Relaxed structures: F-43m CdTe(110) on Fm-3m SrO(100)

4 cells of CdTe(110) on 9 of SrO(100), with [1-11] along [011]; the film is strained by +2.5% and −3.4% in the plane and +0.4% along its normal. The learned potential PET-MAD placed the film on the substrate, for up to three pairs of terminations. DFT then relaxed up to 6 Å on each side of the interface, with the rest of the substrate held and the rest of the film rigid, and the same atoms of each slab alone.

The interface (40 Cd, 63 O, 63 Sr and 40 Te atoms), relaxed in r2SCAN+rVV10:
206
Lattice="-10.9224 0 0 -3.6408 -10.9224 0 0 0 53.76" pbc="T T F"
O -12.744 -9.106 7.232
O -9.103 -9.106 7.232
O -5.462 -9.106 7.232
Sr -10.923 -7.282 7.162
Sr -7.282 -7.282 7.162
Sr -3.641 -7.282 7.162
O -9.103 -5.466 7.232
O -5.462 -5.466 7.232
O -1.822 -5.466 7.232
Sr -10.923 -3.641 7.162
Sr -7.282 -3.641 7.162
Sr -3.641 -3.641 7.162
O -9.103 -1.825 7.232
O -5.462 -1.825 7.232
O -1.821 -1.825 7.232
Sr -7.282 0 7.162
Sr -3.641 0 7.162
Sr 0 0 7.162
O -10.924 -10.921 9.713
O -7.283 -10.921 9.713
O -3.642 -10.921 9.713
Sr -12.742 -9.1 9.712
Sr -9.102 -9.1 9.712
Sr -5.461 -9.1 9.712
O -10.924 -7.28 9.713
O -7.283 -7.28 9.713
O -3.642 -7.28 9.713
Sr -9.102 -5.46 9.712
Sr -5.461 -5.46 9.712
Sr -1.82 -5.46 9.712
O -10.924 -3.639 9.713
O -7.283 -3.639 9.713
O -3.642 -3.639 9.713
Sr -9.102 -1.819 9.712
Sr -5.461 -1.819 9.712
Sr -1.82 -1.819 9.712
O -12.743 -9.102 12.293
O -9.102 -9.102 12.293
O -5.461 -9.102 12.293
Sr -10.922 -7.282 12.293
Sr -7.282 -7.282 12.293
Sr -3.641 -7.282 12.293
O -9.102 -5.461 12.293
O -5.461 -5.461 12.293
O -1.82 -5.461 12.293
Sr -10.922 -3.641 12.293
Sr -7.282 -3.641 12.293
Sr -3.641 -3.641 12.293
O -9.102 -1.82 12.293
O -5.461 -1.82 12.293
O -1.82 -1.82 12.293
Sr -7.282 0 12.293
Sr -3.641 0 12.293
Sr 0 0 12.293
Sr -12.743 -9.102 14.867
Sr -9.102 -9.102 14.867
Sr -5.461 -9.102 14.867
O -10.922 -7.282 14.867
O -7.282 -7.282 14.867
O -3.641 -7.282 14.867
Sr -9.102 -5.461 14.867
Sr -5.461 -5.461 14.867
Sr -1.82 -5.461 14.867
O -10.922 -3.641 14.867
O -7.282 -3.641 14.867
O -3.641 -3.641 14.867
Sr -9.102 -1.82 14.867
Sr -5.461 -1.82 14.867
Sr -1.82 -1.82 14.867
O -7.282 0 14.867
O -3.641 0 14.867
O 0 0 14.867
O -12.743 -9.102 17.442
O -9.102 -9.102 17.442
O -5.461 -9.102 17.442
Sr -10.922 -7.282 17.442
Sr -7.282 -7.282 17.442
Sr -3.641 -7.282 17.442
O -9.102 -5.461 17.442
O -5.461 -5.461 17.442
O -1.82 -5.461 17.442
Sr -10.922 -3.641 17.442
Sr -7.282 -3.641 17.442
Sr -3.641 -3.641 17.442
O -9.102 -1.82 17.442
O -5.461 -1.82 17.442
O -1.82 -1.82 17.442
Sr -7.282 0 17.442
Sr -3.641 0 17.442
Sr 0 0 17.442
Sr -12.739 -9.11 20.011
Sr -9.105 -9.099 20.015
Sr -5.461 -9.088 19.973
O -10.951 -7.326 20.039
O -7.285 -7.26 20.022
O -3.611 -7.305 20.047
Sr -9.108 -5.463 20.014
Sr -5.458 -5.458 20.017
Sr -1.816 -5.451 20.015
O -7.287 -3.666 20.003
O -3.61 -3.599 20.044
Sr -9.097 -1.831 20.029
Sr -5.465 -1.821 19.99
Sr -1.815 -1.826 19.984
O -3.617 -0.035 20.024
O -10.946 -10.886 20.06
O -10.947 -3.602 20.067
O -10.919 -0.012 20.054
O -5.47 -9.121 22.314
O -1.864 -5.423 22.385
O -5.458 -1.873 22.371
O -9.12 -1.793 22.445
O -9.106 -9.087 22.464
O -9.114 -5.512 22.457
O -5.45 -5.448 22.499
Sr -7.283 -3.65 22.549
Sr -7.327 -10.827 22.559
Sr -10.881 -7.274 22.588
Sr -7.263 -7.288 22.608
Sr -3.699 -7.222 22.619
Sr -3.675 -3.653 22.629
Sr -10.908 -0.007 22.598
Sr -10.869 -3.713 22.723
Sr -7.208 -0.093 22.681
O -12.722 -9.171 22.995
O -1.801 -1.768 23.122
Cd -13.038 -9.006 25.215
Cd -2.052 -1.221 25.256
Te -4.976 -9.262 25.411
Te -12.224 -6.273 25.563
Te -4.943 -1.016 25.571
Te -8.621 -3.696 25.681
Cd -5.95 -3.45 26.333
Cd -9.608 -6.167 26.394
Te -12.184 -10.44 27.694
Cd -5.518 -8.066 27.812
Te -1.233 -2.329 27.784
Cd -9.382 -10.648 27.918
Te -8.362 -7.991 27.999
Te -4.786 -5.291 27.991
Cd -1.975 -5.035 27.986
Cd -9.337 -2.219 27.999
Te -4.826 -9.269 30.22
Cd -12.942 -9.249 30.221
Te -12.107 -6.538 30.22
Cd -9.301 -6.519 30.221
Te -8.467 -3.808 30.22
Cd -5.66 -3.788 30.221
Te -4.826 -1.077 30.22
Cd -2.019 -1.058 30.221
Te -12.107 -10.634 32.537
Cd -9.301 -10.614 32.537
Te -8.467 -7.904 32.537
Cd -5.66 -7.884 32.537
Te -4.826 -5.173 32.537
Cd -2.019 -5.153 32.537
Cd -9.301 -2.423 32.537
Te -1.185 -2.442 32.537
Te -4.826 -9.269 34.853
Cd -12.942 -9.249 34.854
Te -12.107 -6.538 34.853
Cd -9.301 -6.519 34.854
Te -8.467 -3.808 34.853
Cd -5.66 -3.788 34.854
Te -4.826 -1.077 34.853
Cd -2.019 -1.058 34.854
Te -12.107 -10.634 37.17
Cd -9.301 -10.614 37.171
Te -8.467 -7.904 37.17
Cd -5.66 -7.884 37.171
Te -4.826 -5.173 37.17
Cd -2.019 -5.153 37.171
Cd -9.301 -2.423 37.171
Te -1.185 -2.442 37.17
Te -4.826 -9.269 39.487
Cd -12.942 -9.249 39.488
Te -12.107 -6.538 39.487
Cd -9.301 -6.519 39.488
Te -8.467 -3.808 39.487
Cd -5.66 -3.788 39.488
Te -4.826 -1.077 39.487
Cd -2.019 -1.058 39.488
Te -12.107 -10.634 41.804
Cd -9.301 -10.614 41.804
Te -8.467 -7.904 41.804
Cd -5.66 -7.884 41.804
Te -4.826 -5.173 41.804
Cd -2.019 -5.153 41.804
Cd -9.301 -2.423 41.804
Te -1.185 -2.442 41.804
Te -4.813 -9.332 44.066
Te -12.094 -6.601 44.066
Te -8.454 -3.87 44.066
Te -4.813 -1.14 44.066
Cd -12.924 -9.329 44.209
Cd -9.284 -6.598 44.209
Cd -5.643 -3.867 44.209
Cd -2.002 -1.137 44.209
Cd -9.549 -10.213 45.81
Cd -5.908 -7.482 45.81
Cd -2.267 -4.752 45.81
Cd -9.549 -2.021 45.81
Te -12.176 -10.512 46.635
Te -8.536 -7.782 46.635
Te -4.895 -5.051 46.635
Te -1.254 -2.321 46.635

The strained slab of F-43m CdTe(110) alone (40 Cd and 40 Te atoms), relaxed in r2SCAN+rVV10:
80
Lattice="-10.9224 0 0 -3.6408 -10.9224 0 0 0 34.56" pbc="T T F"
Te -4.881 -9.14 6.657
Te -12.164 -6.409 6.658
Te -8.524 -3.679 6.659
Te -4.882 -0.95 6.66
Cd -13.177 -8.84 7.483
Cd -9.536 -6.11 7.483
Cd -5.897 -3.38 7.483
Cd -2.255 -0.651 7.484
Cd -9.271 -10.687 9.084
Cd -5.63 -7.957 9.083
Cd -1.989 -5.226 9.084
Cd -9.272 -2.496 9.084
Te -12.081 -10.692 9.227
Te -8.44 -7.961 9.227
Te -4.799 -5.231 9.227
Te -1.16 -2.499 9.227
Te -4.813 -9.264 11.487
Cd -12.929 -9.244 11.488
Te -12.094 -6.533 11.487
Cd -9.288 -6.513 11.488
Te -8.454 -3.802 11.487
Cd -5.647 -3.783 11.488
Te -4.813 -1.072 11.487
Cd -2.006 -1.052 11.488
Te -12.094 -10.629 13.804
Cd -9.288 -10.609 13.805
Te -8.454 -7.898 13.804
Cd -5.647 -7.878 13.805
Te -4.813 -5.168 13.804
Cd -2.006 -5.148 13.805
Cd -9.288 -2.417 13.805
Te -1.172 -2.437 13.804
Te -4.813 -9.264 16.121
Cd -12.929 -9.244 16.122
Te -12.094 -6.533 16.121
Cd -9.288 -6.513 16.122
Te -8.454 -3.802 16.121
Cd -5.647 -3.783 16.122
Te -4.813 -1.072 16.121
Cd -2.006 -1.052 16.122
Te -12.094 -10.629 18.438
Cd -9.288 -10.609 18.438
Te -8.454 -7.898 18.438
Cd -5.647 -7.878 18.438
Te -4.813 -5.168 18.438
Cd -2.006 -5.148 18.438
Cd -9.288 -2.417 18.438
Te -1.172 -2.437 18.438
Te -4.813 -9.264 20.755
Cd -12.929 -9.244 20.755
Te -12.094 -6.533 20.755
Cd -9.288 -6.513 20.755
Te -8.454 -3.802 20.755
Cd -5.647 -3.783 20.755
Te -4.813 -1.072 20.755
Cd -2.006 -1.052 20.755
Te -12.094 -10.629 23.071
Cd -9.288 -10.609 23.072
Te -8.454 -7.898 23.071
Cd -5.647 -7.878 23.072
Te -4.813 -5.168 23.071
Cd -2.006 -5.148 23.072
Cd -9.288 -2.417 23.072
Te -1.172 -2.437 23.071
Te -4.8 -9.326 25.334
Te -12.081 -6.596 25.334
Te -8.441 -3.865 25.334
Te -4.8 -1.134 25.334
Cd -12.911 -9.323 25.476
Cd -9.271 -6.592 25.476
Cd -5.63 -3.862 25.476
Cd -1.989 -1.131 25.476
Cd -9.536 -10.207 27.078
Cd -5.895 -7.477 27.078
Cd -2.254 -4.746 27.078
Cd -9.536 -2.015 27.078
Te -12.163 -10.507 27.903
Te -8.523 -7.776 27.903
Te -4.882 -5.046 27.903
Te -1.241 -2.315 27.903
